Relaxed crystal structures

Cs2Mg5Pb3 (I4/mmm), relaxed in r2SCAN:
{"group": "I4/mmm", "cell": {"a": 5.127, "c": 24.906}, "sites": [["Cs", "4e", 0, 0, 0.3028], ["Mg", "2a", 0, 0, 0], ["Mg", "8g", 0, 0.5, 0.0727], ["Pb", "2b", 0, 0, 0.5], ["Pb", "4e", 0, 0, 0.1317]]}

Cs4Mg4Pb3 (I4/mmm), relaxed in r2SCAN:
{"group": "I4/mmm", "cell": {"a": 5.07, "c": 39.225}, "sites": [["Cs", "4e", 0, 0, 0.3792], ["Cs", "4e", 0, 0, 0.1956], ["Mg", "8g", 0, 0.5, 0.0435], ["Pb", "2b", 0, 0, 0.5], ["Pb", "4e", 0, 0, 0.0854]]}

Cs2MgPb (P4/nmm), relaxed in r2SCAN:
{"group": "P4/nmm", "origin": 2, "cell": {"a": 5.266, "c": 15.565}, "sites": [["Cs", "2c", 0.25, 0.25, 0.8131], ["Cs", "2c", 0.25, 0.25, 0.3659], ["Mg", "2a", 0.75, 0.25, 0], ["Pb", "2c", 0.25, 0.25, 0.1016]]}

Rb2MgPb (P4/nmm), relaxed in r2SCAN:
{"group": "P4/nmm", "origin": 2, "cell": {"a": 5.119, "c": 14.877}, "sites": [["Rb", "2c", 0.25, 0.25, 0.81], ["Rb", "2c", 0.25, 0.25, 0.3758], ["Mg", "2a", 0.75, 0.25, 0], ["Pb", "2c", 0.25, 0.25, 0.1117]]}

K2MgPb (P4/nmm), relaxed in r2SCAN:
{"group": "P4/nmm", "origin": 2, "cell": {"a": 4.949, "c": 14.35}, "sites": [["K", "2c", 0.25, 0.25, 0.8056], ["K", "2c", 0.25, 0.25, 0.3821], ["Mg", "2a", 0.75, 0.25, 0], ["Pb", "2c", 0.25, 0.25, 0.1236]]}

La4Mg4Pb5 (I4/mmm), relaxed in r2SCAN:
{"group": "I4/mmm", "cell": {"a": 4.724, "c": 36.55}, "sites": [["La", "4e", 0, 0, 0.3801], ["La", "4e", 0, 0, 0.2048], ["Mg", "8g", 0, 0.5, 0.0475], ["Pb", "2b", 0, 0, 0.5], ["Pb", "4e", 0, 0, 0.1005], ["Pb", "4e", 0, 0, 0.2951]]}

Rb2MgPb (Cmcm), relaxed in r2SCAN:
{"group": "Cmcm", "cell": {"a": 11.632, "b": 9.017, "c": 6.753}, "sites": [["Rb", "8g", 0.1702, 0.6374, 0.25], ["Mg", "4a", 0, 0, 0], ["Pb", "4c", 0, 0.2526, 0.25]]}

Rb6Mg7Pb5 (I4mm), relaxed in r2SCAN:
{"group": "I4mm", "cell": {"a": 5.094, "c": 54.086}, "sites": [["Rb", "2a", 0, 0, 0.5866], ["Rb", "2a", 0, 0, 0.1347], ["Rb", "2a", 0, 0, 0.7423], ["Rb", "2a", 0, 0, 0.2934], ["Rb", "2a", 0, 0, 0.8592], ["Rb", "2a", 0, 0, 0.4112], ["Mg", "2a", 0, 0, -0.0021], ["Mg", "4b", 0, 0.5, 0.0317], ["Mg", "4b", 0, 0.5, 0.9637], ["Mg", "4b", 0, 0.5, 0.1896], ["Pb", "2a", 0, 0, 0.4975], ["Pb", "2a", 0, 0, 0.0587], ["Pb", "2a", 0, 0, 0.9358], ["Pb", "2a", 0, 0, 0.6594], ["Pb", "2a", 0, 0, 0.2208]]}
